Relaxed structures: P63/mmc MoSe2(0001) on I-42d CuBS2(110)

7 cells of MoSe2(0001) on 2 of CuBS2(110), with [1-100] along [1-11]; the film is strained by −0.3% and −4.3% in the plane and +1.5% along its normal. The learned potential PET-MAD placed the film on the substrate, for up to three pairs of terminations. DFT then relaxed up to 6 Å on each side of the interface, with the rest of the substrate held and the rest of the film rigid, and the same atoms of each slab alone.

The strained slab of P63/mmc MoSe2(0001) alone (28 Mo and 56 Se atoms), relaxed in r2SCAN+rVV10:
84
Lattice="5.7163 0 0 -2.7754 11.0907 0 0 0 38.4" pbc="T T F"
Se 4.912 1.15 7.535
Se 2.066 2.734 7.535
Se -0.78 4.319 7.535
Se 2.09 5.903 7.535
Se -0.757 7.487 7.535
Se 2.113 9.072 7.535
Se -0.733 10.656 7.535
Mo 1.088 1.153 9.216
Mo 3.958 2.737 9.216
Mo 1.112 4.322 9.216
Mo 3.982 5.906 9.216
Mo 1.135 7.49 9.216
Mo -1.711 9.075 9.216
Mo 1.159 10.659 9.216
Se 4.913 1.15 10.899
Se 2.066 2.734 10.899
Se -0.78 4.318 10.899
Se 2.09 5.903 10.899
Se -0.756 7.487 10.899
Se 2.114 9.072 10.899
Se -0.733 10.656 10.899
Se 1.102 1.144 14.187
Se 3.972 2.729 14.187
Se 1.125 4.313 14.187
Se 3.995 5.898 14.187
Se 1.149 7.482 14.187
Se -1.697 9.066 14.187
Se 1.173 10.651 14.187
Mo 4.926 1.141 15.87
Mo 2.08 2.725 15.87
Mo -0.767 4.31 15.87
Mo 2.103 5.894 15.87
Mo -0.743 7.479 15.87
Mo 2.127 9.063 15.87
Mo -0.719 10.648 15.87
Se 1.101 1.145 17.553
Se 3.972 2.729 17.553
Se 1.125 4.314 17.553
Se 3.995 5.898 17.553
Se 1.149 7.482 17.553
Se -1.698 9.067 17.553
Se 1.172 10.651 17.553
Se 4.915 1.141 20.847
Se 2.068 2.725 20.847
Se -0.778 4.31 20.847
Se 2.092 5.894 20.847
Se -0.754 7.478 20.847
Se 2.116 9.063 20.847
Se -0.731 10.647 20.847
Mo 1.091 1.143 22.53
Mo 3.961 2.728 22.53
Mo 1.114 4.312 22.53
Mo 3.984 5.896 22.53
Mo 1.138 7.481 22.53
Mo -1.708 9.065 22.53
Mo 1.162 10.65 22.53
Se 4.916 1.14 24.213
Se 2.07 2.724 24.213
Se -0.776 4.309 24.213
Se 2.094 5.893 24.213
Se -0.753 7.477 24.213
Se 2.117 9.062 24.213
Se -0.729 10.646 24.213
Se 1.11 1.136 27.518
Se 3.98 2.72 27.518
Se 1.134 4.305 27.518
Se 4.004 5.889 27.518
Se 1.157 7.473 27.518
Se -1.689 9.058 27.518
Se 1.181 10.642 27.518
Mo 4.936 1.133 29.191
Mo 2.09 2.717 29.191
Mo -0.756 4.302 29.191
Mo 2.114 5.886 29.191
Mo -0.733 7.47 29.191
Mo 2.137 9.055 29.191
Mo -0.709 10.639 29.191
Se 1.112 1.137 30.871
Se 3.982 2.721 30.871
Se 1.136 4.306 30.871
Se 4.006 5.89 30.871
Se 1.16 7.474 30.871
Se -1.687 9.059 30.871
Se 1.183 10.643 30.871
